Relaxed surfaces of FeNa3As2 (Ibam)

Miller indices refer to the conventional cell with roughly a = 6.8 Å, b = 13.4 Å, c = 6.0 Å. A slab's termination, or an adsorbate's site, needn't be the most stable one. Unless it was free, the lattice is the bulk crystal's, which may come from another functional.

A (010) slab (16 As, 8 Fe and 24 Na atoms), relaxed in r2SCAN:
48
Lattice="5.9494 0 0 0 13.8137 0 0 0 26.4689" pbc="T T F"
Na 2.975 2.066 7.555
Na 0 4.851 7.552
Na 2.975 8.973 7.555
Na 0 11.758 7.552
As 0 2.077 8.477
As 2.975 4.84 8.479
As 0 8.984 8.477
As 2.975 11.747 8.479
Na 1.487 0.004 9.918
Na 4.463 0.004 9.918
Fe 1.487 3.459 9.881
Fe 4.463 3.459 9.881
Na 1.487 6.911 9.918
Na 4.463 6.911 9.918
Fe 1.487 10.365 9.881
Fe 4.463 10.365 9.881
As 2.975 2.087 11.264
As 0 4.828 11.268
As 2.975 8.993 11.264
As 0 11.735 11.268
Na 0 2.113 12.348
Na 2.975 4.801 12.348
Na 0 9.02 12.348
Na 2.975 11.708 12.348
Na 2.975 1.35 14.12
Na 0 5.569 14.121
Na 2.975 8.257 14.12
Na 0 12.475 14.121
As 0 1.376 15.205
As 2.975 5.542 15.201
As 0 8.283 15.205
As 2.975 12.448 15.201
Fe 1.488 0.004 16.588
Fe 4.461 0.004 16.588
Na 1.488 3.459 16.551
Na 4.461 3.459 16.551
Fe 1.488 6.911 16.588
Fe 4.461 6.911 16.588
Na 1.488 10.366 16.551
Na 4.461 10.366 16.551
As 2.975 1.385 17.992
As 0 5.529 17.99
As 2.975 8.292 17.992
As 0 12.436 17.99
Na 0 1.397 18.914
Na 2.975 5.518 18.917
Na 0 8.304 18.914
Na 2.975 12.425 18.917

A (130) slab (16 As, 8 Fe and 24 Na atoms), relaxed in r2SCAN with the first 18 atoms held:
48
Lattice="5.9494 0 0 -2.9747 12.3452 0 0 0 29.8915" pbc="T T F"
Na 0 6.758 12.122
As 2.975 11.19 12.653
Fe 1.487 0.749 13.069
Fe 4.463 0.749 13.069
As 0 2.653 13.485
Na 2.975 7.085 14.017
Na 2.975 3.222 14.41
As 0 7.698 14.917
Na -1.488 10.195 14.946
Na 1.488 10.195 14.946
As 2.975 0.347 14.975
Na 0 4.823 15.481
Na 0 0.96 15.875
As 2.975 5.392 16.406
Fe -1.488 7.296 16.822
Fe 1.488 7.296 16.822
As 2.975 9.2 17.239
Na 2.975 1.287 17.77
Na 0 7.193 6.981
As 2.975 7.221 7.678
Na 2.975 4.341 7.953
As 0 4.705 8.851
Na 0.001 11.244 9.038
Fe -1.503 6.598 9.439
Fe 1.504 6.598 9.439
As 0 8.53 9.81
Na 0 0.913 10.436
Na 2.975 9.016 10.503
As 2.975 1.086 11.085
Na 1.5 3.712 11.175
Na 4.449 3.712 11.174
As 2.975 6.15 11.361
Na 0 10.47 12.052
Na 0 9.92 17.839
As 0 1.895 18.53
Na 1.475 4.333 18.717
Na 4.475 4.333 18.717
As 0 6.96 18.807
Na 2.974 11.375 19.388
Na 2.975 7.133 19.456
As 0 11.861 20.082
Fe 1.471 1.447 20.452
Fe 4.478 1.447 20.452
Na -0.001 9.146 20.853
As 2.975 3.34 21.041
Na 0 3.705 21.939
As 0 0.824 22.213
Na 2.974 0.852 22.911

A (141) slab (40 As, 20 Fe and 60 Na atoms), relaxed in r2SCAN:
120
Lattice="12.6986 0 0 4.2125 16.1366 0 0 0 30.5959" pbc="T T F"
Na 12.858 2.974 7.963
Na 8.615 11.042 7.963
As 2.388 1.566 9.335
As 10.844 9.634 9.335
As 13.782 5.229 9.678
As 9.539 13.297 9.678
Fe 0.384 0.493 9.846
Fe 8.84 8.562 9.846
Na 3.81 4.239 9.96
Na 5.979 7.51 10.01
Na 12.266 12.307 9.96
Na 14.435 15.578 10.01
Na 8.794 3.473 10.15
Na 4.551 11.542 10.15
As 8.553 6.318 10.155
Na 11.391 6.743 10.157
Na 14.624 8.066 10.203
As 4.31 14.386 10.155
Na 7.148 14.812 10.157
Na 10.381 16.134 10.203
As 11.474 2.099 10.514
As 7.231 10.168 10.514
Fe 1.037 3.079 10.704
Fe 9.493 11.147 10.704
Na 3.711 1.461 11.904
Fe 1.76 5.576 11.946
As 3.955 6.704 11.937
Na 12.167 9.53 11.904
Fe 10.216 13.645 11.946
As 12.411 14.772 11.937
As 6.662 2.36 12.168
As 15.118 10.428 12.168
Na 0.509 0.551 12.629
Na 8.965 8.62 12.629
Na 9.489 1.398 12.694
Na 11.681 4.287 12.697
Na 5.246 9.467 12.694
Na 7.438 12.356 12.697
Na 7.867 5.322 12.822
Na 3.623 13.391 12.822
As 1.806 3.367 13.008
As 10.261 11.435 13.008
As 12.933 7.095 13.09
As 8.69 15.163 13.09
Fe 6.669 0.113 13.198
Na 4.579 4.101 13.239
Fe 2.426 8.181 13.198
Na 13.034 12.169 13.239
Fe 7.351 2.695 14.543
Fe 3.108 10.763 14.543
Na 5.213 6.667 14.581
Na 13.668 14.735 14.581
As 9.539 3.787 14.734
As 5.296 11.855 14.734
Na 1.851 5.623 15.053
As 7.966 7.472 15.105
Na 10.307 13.691 15.053
As 16.421 15.54 15.105
Na 10.811 6.628 15.206
Na 6.568 14.697 15.206
Na 4.581 1.282 15.39
Na 13.037 9.35 15.39
As 7.426 0.438 15.491
Na 0.842 2.287 15.543
As 3.183 8.506 15.491
Na 9.297 10.356 15.543
As 5.853 4.123 15.862
As 14.309 12.191 15.862
Na 10.179 1.243 16.015
Na 5.936 9.311 16.015
Fe 8.041 5.215 16.053
Fe 3.798 13.283 16.053
Na 10.813 3.81 17.357
Fe 8.723 7.797 17.398
Na 6.57 11.878 17.357
Fe 4.48 15.866 17.398
As 2.459 0.815 17.505
As 10.914 8.884 17.505
As 13.586 4.543 17.588
As 9.343 12.611 17.588
Na 7.525 2.588 17.773
Na 3.282 10.656 17.773
Na 3.711 3.623 17.899
Na 5.902 6.512 17.902
Na 12.166 11.691 17.899
Na 14.358 14.58 17.902
Na 2.184 7.359 17.967
Na 10.64 15.427 17.967
As 8.73 5.551 18.428
As 4.487 13.619 18.428
As 11.437 1.206 18.658
Fe 0.933 2.334 18.65
Na 11.681 6.449 18.692
As 7.194 9.274 18.658
Fe 9.389 10.402 18.65
Na 7.438 14.517 18.692
Fe 1.656 4.831 19.892
Fe 10.112 12.9 19.892
As 3.918 5.811 20.082
As 12.374 13.879 20.082
Na 4.001 1.167 20.439
As 6.839 1.592 20.441
Na 6.598 4.437 20.446
Na 9.224 7.912 20.392
Na 12.457 9.235 20.439
As 2.596 9.661 20.441
Na 15.053 12.505 20.446
Na 4.981 15.981 20.392
Na 9.413 0.401 20.586
Na 11.582 3.672 20.636
Na 5.17 8.469 20.586
Na 7.338 11.74 20.636
Fe 2.309 7.417 20.75
Fe 10.765 15.485 20.75
As 1.609 2.681 20.918
As 10.065 10.75 20.918
As 13.004 6.345 21.261
As 8.761 14.413 21.261
Na 2.533 4.936 22.633
Na 10.989 13.004 22.633
